Relaxed structures from a DFT study of a Si vacancy near the interface of SiO2 on Si(001) under 1.5% biaxial compression

They can include metastable forms and reference structures, such as a clean host or a free molecule. Learned potentials proposed many of the starting structures, and made any amorphous part.

A periodic cell (H6O69Si132, charge +1, net moment 1 μB), relaxed in r2SCAN:
207
Lattice="10.7253 0 0 0 10.7253 0 0.5164 0.1638 30.357" pbc="T T T"
O 8.197 2.683 0.244
O 2.785 8.084 0.157
Si 4.383 4.056 0.626
Si 1.64 6.997 0.613
Si 3.899 9.203 0.615
Si 1.285 1.333 0.726
Si 7.156 1.537 0.802
Si 9.31 3.748 0.821
Si 7.355 7.299 0.792
Si 9.021 9.012 0.814
Si 2.799 5.33 1.874
Si 2.816 0.077 1.971
Si 8.226 5.467 1.993
Si 0.116 8.104 2.005
Si 5.506 8.116 1.974
Si 5.624 2.756 2.099
Si 10.76 2.599 2.22
Si 8.2 10.733 2.199
Si 4.186 6.678 3.303
Si 4.179 1.396 3.363
Si 1.469 4.046 3.369
Si 9.587 6.716 3.425
Si 1.46 9.463 3.364
Si 6.918 4.136 3.452
Si 6.741 9.442 3.467
Si 9.49 1.331 3.645
Si 2.825 2.718 4.747
Si 2.829 8.062 4.664
Si 5.461 0.079 4.823
Si 0.167 5.382 4.814
Si 5.522 5.414 4.8
Si 8.164 8.058 4.756
Si 8.192 2.822 4.926
Si 0.167 10.693 4.876
Si 4.176 4.047 6.133
Si 1.522 6.742 6.121
Si 4.1 9.412 6.105
Si 1.481 1.383 6.154
Si 6.832 1.401 6.185
Si 6.864 6.76 6.212
Si 9.501 9.345 6.185
Si 9.537 4.209 6.336
Si 5.517 2.744 7.539
Si 10.841 2.687 7.544
Si 2.841 5.389 7.503
Si 0.149 8.006 7.518
Si 5.438 8.087 7.493
Si 2.794 10.738 7.515
Si 8.168 10.729 7.521
Si 8.239 5.655 7.831
Si 4.167 1.355 8.847
Si 1.491 4.024 8.843
Si 9.503 1.327 8.916
Si 6.869 4.078 8.931
Si 4.163 6.71 8.91
Si 6.831 9.35 8.858
Si 1.455 9.367 8.879
Si 8.199 7.708 9.934
Si 2.814 2.65 10.278
Si 8.152 2.662 10.292
Si 0.179 5.271 10.296
Si 5.467 5.33 10.292
Si 2.8 8.046 10.265
Si 5.481 10.728 10.252
Si 10.827 10.661 10.256
Si 9.45 9.157 11.424
Si 1.47 1.284 11.608
Si 9.513 3.999 11.648
Si 1.483 6.651 11.62
Si 6.877 6.656 11.584
Si 4.136 9.412 11.625
Si 6.777 1.332 11.657
Si 4.157 3.973 11.658
Si 8.097 10.541 12.834
Si 10.763 7.918 12.922
Si 5.529 8.061 12.906
Si 10.906 2.627 12.987
Si 2.86 5.317 13.03
Si 8.183 5.336 13.037
Si 5.471 2.682 13.115
Si 2.804 10.726 13.055
Si 9.441 1.198 14.134
Si 1.396 9.252 14.221
Si 4.25 6.745 14.325
Si 1.534 3.957 14.383
Si 6.797 9.334 14.386
Si 4.123 1.34 14.512
Si 6.855 4.055 14.468
Si 9.503 6.654 14.457
Si 10.725 10.544 15.52
Si 8.233 2.551 15.617
Si 2.777 8.018 15.621
Si 10.913 5.284 15.74
Si 5.706 5.642 15.81
Si 8.137 8.025 15.807
Si 5.485 10.686 15.815
Si 3.008 2.877 15.924
O 1.058 0.843 16.235
Si 9.919 3.543 16.896
Si 4.177 4.517 17.038
Si 1.765 6.448 17.026
Si 3.904 9.455 17.046
Si 7.132 1.099 17.08
Si 9.276 9.572 17.078
Si 0.794 1.941 17.403
O 2.311 2.534 17.423
Si 6.808 7.003 17.458
O 2.977 5.5 17.57
O 8.213 10.707 17.6
H 2.981 10.412 17.713
H 9.441 3.902 18.238
O 4.937 3.944 18.349
O 1.113 7.126 18.346
O 6.636 1.932 18.386
O 9.851 8.848 18.426
Si 5.248 8.388 18.593
O 10.977 1.162 18.708
Si 6.217 3.32 19.1
O 7.469 4.352 19.134
O 9.47 6.283 19.118
Si 10.502 7.539 19.14
Si 7.894 5.912 19.343
O 5.841 9.676 19.442
O 4.636 7.364 19.727
Si 10.725 1.204 20.306
O 5.767 3.038 20.604
O 10.93 7.951 20.637
O 9.148 1.151 20.71
O 0.637 2.576 20.829
O 7.644 6.252 20.923
Si 5.512 10.235 20.941
O 0.701 10.594 20.902
O 4.507 0.769 20.989
O 3.193 2.995 21.262
Si 4.449 7.5 21.344
Si 4.624 2.311 21.477
Si 10.787 9.264 21.574
O 6.886 10.727 21.603
O 1.439 4.888 21.75
O 2.934 7.116 21.727
Si 8.451 0.209 21.846
Si 1.697 3.278 21.816
O 4.808 9.026 21.755
O 9.196 9.498 21.794
O 5.42 6.511 22.161
Si 6.936 6.006 22.373
Si 2.241 5.974 22.636
O 6.947 4.448 22.827
O 5.137 2.47 23.007
O 0.799 9.051 22.98
O 8.654 0.857 23.305
O 1.437 2.647 23.279
O 3.392 5.144 23.413
O 7.608 6.864 23.572
Si 6.154 3.438 23.826
O 1.313 6.627 23.777
H 1.887 3.01 24.049
Si 0.655 8.033 24.219
O 9.842 7.756 24.538
O 7.159 2.514 24.676
Si 8.007 1.143 24.751
O 5.328 4.322 24.903
Si 3.88 5.024 24.939
Si 8.44 7.112 24.939
O 7.06 10.622 25.202
O 1.357 8.67 25.502
O 2.764 4.067 25.628
O 3.976 6.47 25.639
O 8.635 5.707 25.738
O 9.222 1.353 25.794
O 7.747 8.167 25.954
O 5.263 8.77 26.07
Si 6.749 9.407 26.229
H 2.818 10.557 26.327
O 0.755 2.624 26.483
Si 4.406 7.565 26.75
Si 2.075 9.371 26.762
Si 9.98 2.189 26.939
Si 2.039 3.482 26.942
Si 8.839 5.14 27.24
O 9.167 3.553 27.257
O 3.09 8.254 27.387
O 3.079 2.516 27.714
O 5.197 4.118 27.739
O 6.897 10.001 27.741
O 1.664 4.715 27.913
O 5.263 6.787 27.891
O 0.968 9.808 27.858
O 5.391 1.427 28.043
O 10.062 5.959 27.952
O 7.493 5.375 28.096
O 10.112 1.211 28.227
Si 4.54 2.761 28.348
Si 5.923 5.411 28.419
Si 6.118 0.198 28.814
Si 0.587 5.457 28.856
Si 10.82 10.65 28.914
O 1.35 6.649 29.635
O 9.736 9.657 29.602
O 5.027 10.019 29.605
H 7.607 7.233 29.711
O 7.137 0.852 29.879
O 4.436 3.024 29.949
O 10.74 4.389 29.922
O 5.705 5.305 30.036
O 1.008 0.408 30.157
H 2.316 2.534 30.187

A periodic cell (H6O69Si132, charge +1, net moment 1 μB), relaxed in r2SCAN:
207
Lattice="10.7253 0 0 0 10.7253 0 0.5164 0.1638 30.357" pbc="T T T"
O 8.203 2.696 0.248
O 2.789 8.091 0.157
Si 4.385 4.063 0.624
Si 1.64 7.007 0.61
Si 3.903 9.209 0.621
Si 1.287 1.335 0.73
Si 7.161 1.547 0.796
Si 9.317 3.761 0.823
Si 7.356 7.298 0.803
Si 9.028 9.007 0.811
Si 2.799 5.339 1.865
Si 2.819 0.079 1.98
Si 8.23 5.471 2.006
Si 0.13 8.112 2.021
Si 5.505 8.122 1.985
Si 5.625 2.76 2.097
Si 0.046 2.617 2.216
Si 8.205 10.732 2.179
Si 4.169 6.683 3.307
Si 4.185 1.401 3.369
Si 1.486 4.057 3.368
Si 9.596 6.722 3.433
Si 1.481 9.469 3.39
Si 6.911 4.139 3.454
Si 6.755 9.449 3.466
Si 9.502 1.32 3.613
Si 2.84 8.061 4.717
Si 5.472 0.078 4.832
Si 2.836 2.729 4.756
Si 0.184 5.388 4.816
Si 5.503 5.425 4.791
Si 8.177 8.075 4.762
Si 8.194 2.785 4.887
Si 0.178 10.72 4.874
Si 4.17 4.066 6.149
Si 1.503 1.394 6.166
Si 6.817 1.417 6.19
Si 1.513 6.743 6.16
Si 6.857 6.757 6.181
Si 4.154 9.413 6.154
Si 9.519 9.382 6.178
Si 9.557 4.128 6.261
Si 8.203 0.047 7.535
Si 2.846 5.407 7.545
Si 2.824 10.751 7.53
Si 0.153 2.709 7.564
Si 5.511 2.755 7.562
Si 0.139 8.063 7.562
Si 5.524 8.08 7.577
Si 8.203 5.517 7.665
Si 4.159 1.379 8.868
Si 9.532 1.361 8.935
Si 1.493 4.055 8.898
Si 6.871 4.072 8.942
Si 4.182 6.729 8.947
Si 1.489 9.409 8.897
Si 6.83 9.498 8.9
Si 9.524 6.924 9.109
Si 2.808 2.672 10.305
Si 8.175 2.688 10.313
Si 5.54 5.394 10.314
Si 10.856 5.371 10.313
Si 2.798 8.055 10.293
Si 10.79 10.631 10.271
Si 5.468 10.768 10.314
Si 9.299 9.029 11.254
Si 1.448 1.278 11.622
Si 6.791 1.366 11.686
Si 4.192 4.005 11.66
Si 9.536 4.011 11.686
Si 1.513 6.642 11.671
Si 6.897 6.722 11.678
Si 4.123 9.418 11.662
Si 8.077 10.487 12.787
Si 10.695 7.91 12.863
Si 10.882 2.617 13.002
Si 5.5 8.063 12.959
Si 5.466 2.699 13.133
Si 2.877 5.318 13.057
Si 8.182 5.341 13.061
Si 2.778 10.733 13.07
Si 9.433 1.146 14.108
Si 1.34 9.247 14.19
Si 1.533 3.943 14.391
Si 4.236 6.729 14.37
Si 6.789 9.34 14.4
Si 4.115 1.346 14.521
Si 6.847 4.058 14.491
Si 9.498 6.662 14.467
Si 10.705 10.53 15.532
Si 8.223 2.514 15.588
Si 2.724 8.011 15.606
Si 10.907 5.276 15.736
Si 5.71 5.641 15.846
Si 8.13 8.03 15.819
Si 5.471 10.689 15.823
Si 3 2.879 15.935
O 1.04 0.85 16.217
Si 9.897 3.527 16.871
Si 1.744 6.444 17.036
Si 3.87 9.449 17.025
Si 7.122 1.095 17.085
Si 4.165 4.518 17.059
Si 9.267 9.572 17.098
Si 0.779 1.937 17.397
O 2.297 2.526 17.43
Si 6.804 7.012 17.478
O 2.965 5.507 17.578
O 8.198 10.705 17.618
H 2.965 10.414 17.706
H 9.373 3.884 18.197
O 6.633 1.95 18.377
O 4.913 3.947 18.381
O 1.098 7.125 18.357
O 9.83 8.842 18.447
Si 5.216 8.387 18.582
O 10.966 1.151 18.7
Si 6.204 3.323 19.113
O 9.466 6.272 19.134
O 7.45 4.362 19.158
Si 10.491 7.534 19.156
Si 7.886 5.919 19.36
O 5.793 9.686 19.429
O 4.607 7.365 19.72
Si 10.72 1.2 20.3
O 5.767 3.012 20.615
O 9.143 1.151 20.708
O 10.921 7.948 20.653
O 0.636 2.573 20.817
O 7.643 6.266 20.94
Si 5.495 10.229 20.939
O 0.696 10.592 20.902
O 4.486 0.758 21.017
O 3.189 2.998 21.267
Si 4.433 7.492 21.337
Si 4.614 2.303 21.49
Si 10.783 9.266 21.582
O 6.88 10.72 21.579
O 1.428 4.886 21.747
O 2.916 7.118 21.729
Si 8.441 0.212 21.841
Si 1.689 3.276 21.811
O 4.811 9.011 21.758
O 9.193 9.505 21.806
O 5.397 6.486 22.142
Si 6.916 6.004 22.377
Si 2.226 5.973 22.635
O 6.94 4.445 22.829
O 5.126 2.469 23.02
O 0.798 9.057 22.989
O 8.629 0.869 23.298
O 1.421 2.644 23.273
O 3.377 5.146 23.413
O 7.556 6.867 23.59
Si 6.145 3.441 23.831
O 1.297 6.624 23.777
H 1.872 3.004 24.043
Si 0.634 8.027 24.217
O 9.814 7.75 24.5
O 7.148 2.52 24.689
Si 7.998 1.151 24.751
O 5.32 4.333 24.903
Si 3.87 5.029 24.938
Si 8.42 7.113 24.937
O 7.058 10.626 25.205
O 1.31 8.646 25.524
O 2.757 4.07 25.629
O 3.965 6.476 25.638
O 8.63 5.709 25.735
O 9.219 1.361 25.789
O 7.75 8.172 25.965
O 5.264 8.771 26.067
Si 6.749 9.411 26.231
H 2.796 10.546 26.275
O 0.749 2.631 26.49
Si 4.401 7.571 26.746
Si 2.062 9.371 26.751
Si 9.973 2.192 26.94
Si 2.033 3.49 26.945
Si 8.835 5.145 27.238
O 9.16 3.558 27.26
O 3.087 8.266 27.379
O 3.072 2.525 27.718
O 5.194 4.123 27.738
O 6.891 10.006 27.743
O 1.661 4.729 27.912
O 10.057 5.967 27.948
O 5.255 6.792 27.89
O 0.984 9.831 27.866
O 5.382 1.432 28.041
O 7.489 5.384 28.093
O 10.102 1.211 28.228
Si 4.535 2.768 28.347
Si 5.919 5.417 28.416
Si 6.117 0.209 28.813
Si 0.584 5.472 28.852
Si 10.818 10.655 28.918
O 1.344 6.668 29.632
O 9.744 9.644 29.597
O 5.032 10.032 29.615
H 7.608 7.228 29.723
O 7.14 0.872 29.867
O 4.435 3.032 29.948
O 10.741 4.406 29.922
O 5.707 5.31 30.034
O 0.986 0.417 30.175
H 2.33 2.518 30.177

A periodic cell (H6O69Si132, charge +2), relaxed in r2SCAN:
207
Lattice="10.7253 0 0 0 10.7253 0 0.5164 0.1638 30.357" pbc="T T T"
O 2.779 8.065 0.144
O 8.198 2.664 0.236
Si 4.37 4.034 0.603
Si 1.636 6.977 0.591
Si 3.894 9.182 0.598
Si 1.27 1.293 0.716
Si 7.152 1.518 0.776
Si 9.315 3.721 0.81
Si 7.336 7.263 0.765
Si 9.004 8.971 0.768
Si 2.795 5.308 1.855
Si 2.81 0.048 1.966
Si 8.217 5.44 1.973
Si 0.104 8.083 1.975
Si 5.495 8.091 1.956
Si 5.61 2.729 2.075
Si 0.042 2.568 2.22
Si 8.19 10.69 2.155
Si 1.479 4.023 3.349
Si 4.17 6.655 3.292
Si 4.171 1.375 3.352
Si 6.908 4.108 3.423
Si 9.579 6.696 3.394
Si 1.448 9.428 3.351
Si 6.722 9.43 3.438
Si 9.48 1.264 3.606
Si 2.824 2.697 4.741
Si 2.821 8.043 4.662
Si 8.145 8.043 4.707
Si 5.449 0.057 4.813
Si 0.167 5.357 4.766
Si 5.512 5.384 4.778
Si 8.172 2.747 4.857
Si 0.177 10.658 4.876
Si 4.162 4.044 6.132
Si 1.493 6.705 6.118
Si 4.101 9.385 6.109
Si 1.485 1.358 6.155
Si 6.806 1.396 6.174
Si 9.561 4.101 6.223
Si 6.856 6.755 6.171
Si 9.425 9.351 6.162
Si 0.137 8.065 7.446
Si 0.13 2.671 7.536
Si 5.506 2.749 7.535
Si 2.833 5.388 7.512
Si 5.456 8.073 7.499
Si 2.789 10.713 7.513
Si 8.15 10.757 7.525
Si 8.244 5.497 7.605
Si 9.505 1.341 8.918
Si 4.154 1.357 8.853
Si 1.475 4.034 8.851
Si 6.889 4.085 8.924
Si 4.162 6.718 8.909
Si 1.429 9.36 8.91
Si 6.824 9.377 8.864
Si 8.199 7.922 10.117
Si 2.825 2.682 10.283
Si 8.163 2.679 10.298
Si 10.877 5.306 10.286
Si 5.5 5.364 10.28
Si 2.802 8.047 10.277
Si 10.84 10.708 10.277
Si 5.472 10.754 10.268
Si 9.487 9.277 11.542
Si 1.493 1.32 11.625
Si 1.47 6.667 11.628
Si 6.89 6.677 11.614
Si 4.135 9.428 11.633
Si 6.774 1.363 11.665
Si 4.181 4.008 11.654
Si 9.515 4.021 11.659
Si 5.531 8.092 12.926
Si 8.089 10.625 12.904
Si 10.919 2.662 12.999
Si 2.869 5.343 13.029
Si 10.783 7.946 12.96
Si 5.479 2.716 13.126
Si 8.198 5.358 13.06
Si 2.814 10.75 13.07
Si 9.453 1.262 14.181
Si 1.416 9.278 14.25
Si 4.255 6.766 14.339
Si 1.553 3.983 14.395
Si 6.802 9.357 14.412
Si 4.138 1.365 14.521
Si 6.864 4.082 14.49
Si 9.514 6.678 14.482
Si 10.736 10.575 15.536
Si 2.796 8.045 15.643
Si 8.247 2.603 15.667
Si 10.931 5.305 15.754
Si 5.714 5.669 15.821
Si 8.145 8.045 15.828
Si 5.492 10.713 15.835
Si 3.022 2.896 15.941
O 1.075 0.875 16.239
Si 9.946 3.578 16.94
Si 1.778 6.472 17.044
Si 7.14 1.125 17.102
Si 4.189 4.539 17.056
Si 3.916 9.483 17.069
Si 9.288 9.597 17.099
Si 0.812 1.956 17.426
O 2.33 2.551 17.439
Si 6.819 7.019 17.478
O 2.985 5.519 17.581
O 8.222 10.731 17.609
H 2.984 10.436 17.728
H 9.498 3.951 18.287
O 6.633 1.945 18.405
O 4.954 3.97 18.361
O 1.119 7.15 18.355
O 9.863 8.871 18.439
Si 5.259 8.406 18.609
O 10.987 1.152 18.709
Si 6.225 3.336 19.122
O 7.484 4.362 19.14
O 9.476 6.307 19.125
Si 10.512 7.561 19.159
Si 7.907 5.921 19.364
O 5.86 9.689 19.453
O 4.636 7.378 19.728
Si 10.733 1.211 20.313
O 5.769 3.051 20.619
O 9.156 1.159 20.712
O 10.945 7.968 20.652
O 0.643 2.595 20.804
O 7.656 6.254 20.94
O 0.713 10.609 20.921
O 4.513 0.774 20.991
Si 5.524 10.244 20.955
O 3.195 2.999 21.261
Si 4.454 7.506 21.348
Si 4.623 2.314 21.486
Si 10.799 9.279 21.593
O 6.896 10.745 21.612
O 1.445 4.901 21.733
O 2.938 7.128 21.73
Si 1.696 3.29 21.804
O 4.827 9.027 21.762
O 9.206 9.509 21.801
Si 8.461 0.22 21.853
O 5.418 6.498 22.147
Si 6.931 5.998 22.382
Si 2.247 5.978 22.631
O 6.948 4.44 22.832
O 5.133 2.465 23.017
O 0.806 9.059 23
O 8.666 0.867 23.311
O 1.418 2.657 23.262
O 3.395 5.139 23.402
O 7.579 6.858 23.59
Si 6.153 3.431 23.833
O 1.325 6.626 23.778
H 1.876 3.001 24.035
Si 0.651 8.021 24.223
O 9.835 7.728 24.509
O 7.156 2.506 24.687
Si 8 1.134 24.752
O 5.326 4.32 24.907
Si 3.873 5.011 24.93
Si 8.437 7.099 24.94
O 7.052 10.606 25.184
O 1.322 8.642 25.532
O 2.759 4.043 25.61
O 3.955 6.452 25.642
O 8.634 5.694 25.742
O 9.202 1.324 25.815
O 7.765 8.161 25.963
O 5.27 8.742 26.046
Si 6.75 9.391 26.21
H 2.81 10.543 26.287
O 0.744 2.599 26.462
Si 4.405 7.551 26.738
Si 2.079 9.363 26.755
Si 9.975 2.169 26.938
Si 2.026 3.46 26.917
Si 8.83 5.12 27.239
O 9.169 3.536 27.263
O 3.103 8.258 27.384
O 3.059 2.495 27.701
O 5.174 4.103 27.732
O 6.883 9.986 27.725
O 1.646 4.693 27.889
O 5.261 6.775 27.884
O 1.004 9.815 27.879
O 5.376 1.414 28.034
O 10.041 5.94 27.974
O 7.481 5.343 28.094
O 10.122 1.204 28.238
Si 4.519 2.744 28.331
Si 5.91 5.393 28.403
Si 6.109 0.185 28.792
Si 0.582 5.432 28.843
Si 10.811 10.628 28.911
O 1.353 6.625 29.619
O 9.717 9.613 29.561
O 5.025 10.011 29.602
H 7.575 7.195 29.689
O 7.135 0.838 29.855
O 4.409 3.004 29.936
O 10.764 4.366 29.933
O 5.694 5.285 30.026
H 2.303 2.46 30.142
O 0.943 0.358 30.211

A periodic cell (H6O69Si132, charge +2), relaxed in r2SCAN:
207
Lattice="10.7253 0 0 0 10.7253 0 0.5164 0.1638 30.357" pbc="T T T"
O 8.199 2.678 0.246
O 2.782 8.075 0.155
Si 4.374 4.044 0.611
Si 1.632 6.99 0.595
Si 3.898 9.193 0.609
Si 1.276 1.312 0.721
Si 7.154 1.53 0.781
Si 9.316 3.742 0.811
Si 7.343 7.27 0.789
Si 9.014 8.978 0.787
Si 2.788 5.321 1.851
Si 2.811 0.061 1.972
Si 8.223 5.448 1.996
Si 0.119 8.093 2.006
Si 5.496 8.102 1.974
Si 5.614 2.739 2.085
Si 0.043 2.6 2.21
Si 8.191 10.701 2.158
Si 4.157 6.661 3.29
Si 4.177 1.382 3.361
Si 1.482 4.039 3.356
Si 6.903 4.112 3.44
Si 9.588 6.703 3.419
Si 1.472 9.448 3.378
Si 6.741 9.43 3.456
Si 9.497 1.28 3.584
Si 2.826 2.71 4.75
Si 2.835 8.044 4.703
Si 8.168 8.055 4.746
Si 5.457 0.057 4.827
Si 0.178 5.367 4.8
Si 5.489 5.403 4.769
Si 8.18 2.731 4.856
Si 0.169 10.695 4.865
Si 4.163 4.048 6.137
Si 1.511 6.72 6.144
Si 1.497 1.367 6.158
Si 6.806 1.387 6.19
Si 9.564 4.055 6.205
Si 6.84 6.737 6.152
Si 4.14 9.392 6.153
Si 9.501 9.363 6.167
Si 2.846 5.395 7.536
Si 0.13 8.048 7.541
Si 2.802 10.726 7.535
Si 8.197 10.748 7.541
Si 0.152 2.681 7.562
Si 5.491 2.729 7.553
Si 8.171 5.416 7.568
Si 5.528 8.069 7.567
Si 9.514 1.348 8.937
Si 4.143 1.361 8.864
Si 1.504 4.031 8.883
Si 6.859 4.043 8.928
Si 4.175 6.737 8.934
Si 9.561 6.712 8.939
Si 1.455 9.386 8.91
Si 6.832 9.47 8.921
Si 2.821 2.677 10.302
Si 8.168 2.686 10.316
Si 10.871 5.342 10.31
Si 5.57 5.43 10.282
Si 2.796 8.058 10.294
Si 10.757 10.621 10.282
Si 5.471 10.775 10.306
Si 9.244 9.12 11.436
Si 1.443 1.285 11.623
Si 6.772 1.389 11.693
Si 4.205 4.044 11.658
Si 9.541 4.004 11.685
Si 1.494 6.664 11.664
Si 6.922 6.758 11.705
Si 4.114 9.44 11.655
Si 10.699 7.926 12.897
Si 8.049 10.581 12.884
Si 10.894 2.635 13.012
Si 2.878 5.353 13.043
Si 5.529 8.134 12.954
Si 5.466 2.736 13.133
Si 8.234 5.377 13.062
Si 2.782 10.757 13.074
Si 9.446 1.207 14.166
Si 1.352 9.275 14.202
Si 1.546 3.972 14.391
Si 4.262 6.743 14.354
Si 4.119 1.376 14.525
Si 6.845 4.101 14.491
Si 9.513 6.689 14.508
Si 6.78 9.38 14.455
Si 8.233 2.585 15.624
Si 2.759 8.04 15.592
Si 10.72 10.556 15.553
Si 10.924 5.292 15.75
Si 5.727 5.681 15.845
Si 8.132 8.056 15.844
Si 3.007 2.907 15.938
Si 5.455 10.727 15.854
O 1.063 0.874 16.226
Si 9.923 3.558 16.914
Si 1.762 6.474 17.03
Si 3.865 9.473 17.048
Si 7.117 1.137 17.099
Si 4.176 4.547 17.061
Si 9.275 9.607 17.119
Si 0.8 1.951 17.418
O 2.315 2.555 17.434
Si 6.814 7.031 17.502
O 2.978 5.537 17.577
O 8.209 10.753 17.604
H 2.93 10.409 17.727
H 9.432 3.93 18.247
O 1.102 7.184 18.324
O 6.634 1.975 18.398
O 4.942 3.989 18.369
O 9.823 8.877 18.468
Si 5.219 8.406 18.598
O 10.984 1.151 18.706
Si 6.215 3.355 19.129
O 9.483 6.303 19.131
O 7.472 4.382 19.157
Si 10.505 7.569 19.162
Si 7.91 5.935 19.382
O 5.804 9.703 19.428
O 4.605 7.379 19.72
Si 10.733 1.211 20.312
O 5.76 3.055 20.622
O 9.156 1.156 20.71
O 10.955 7.972 20.65
O 0.641 2.596 20.801
Si 5.507 10.245 20.944
O 0.717 10.611 20.92
O 4.506 0.78 21.004
O 7.667 6.273 20.956
O 3.189 3.006 21.268
Si 4.437 7.505 21.344
Si 4.617 2.321 21.496
Si 10.805 9.281 21.596
O 6.896 10.723 21.579
O 1.434 4.901 21.747
O 2.924 7.129 21.734
Si 8.456 0.215 21.846
Si 1.688 3.291 21.811
O 4.816 9.026 21.753
O 9.212 9.51 21.804
O 5.409 6.495 22.129
Si 6.922 6.009 22.389
Si 2.238 5.979 22.641
O 6.944 4.451 22.835
O 5.132 2.475 23.023
O 0.812 9.06 23.003
O 8.64 0.869 23.303
O 1.409 2.649 23.264
O 3.391 5.146 23.409
O 7.55 6.876 23.601
Si 6.152 3.443 23.839
O 1.317 6.628 23.789
H 1.857 2.996 24.042
Si 0.641 8.025 24.228
O 9.82 7.735 24.489
O 7.154 2.517 24.691
Si 7.995 1.142 24.753
O 5.324 4.331 24.911
Si 3.869 5.02 24.938
Si 8.426 7.111 24.943
O 7.049 10.617 25.192
O 1.299 8.643 25.543
O 2.755 4.05 25.615
O 3.95 6.461 25.648
O 8.627 5.703 25.736
O 9.207 1.338 25.804
O 7.768 8.175 25.971
O 5.27 8.748 26.052
Si 6.748 9.401 26.22
H 2.797 10.546 26.272
O 0.74 2.614 26.475
Si 4.401 7.561 26.745
Si 2.068 9.371 26.756
Si 9.969 2.179 26.941
Si 2.022 3.476 26.928
Si 8.826 5.132 27.236
O 9.16 3.546 27.261
O 3.097 8.27 27.383
O 3.055 2.513 27.713
O 5.175 4.113 27.736
O 6.881 9.998 27.733
O 1.646 4.717 27.891
O 5.252 6.783 27.892
O 1.003 9.832 27.884
O 5.366 1.42 28.034
O 10.04 5.957 27.958
O 7.479 5.362 28.091
O 10.107 1.207 28.237
Si 4.518 2.755 28.338
Si 5.909 5.403 28.41
Si 6.106 0.199 28.799
Si 0.576 5.457 28.84
Si 10.809 10.641 28.919
O 1.34 6.652 29.62
O 9.727 9.618 29.577
O 5.026 10.021 29.611
H 7.59 7.195 29.713
O 7.131 0.862 29.854
O 4.416 3.014 29.943
O 10.748 4.391 29.922
O 5.698 5.293 30.032
H 2.311 2.477 30.146
O 0.943 0.384 30.211
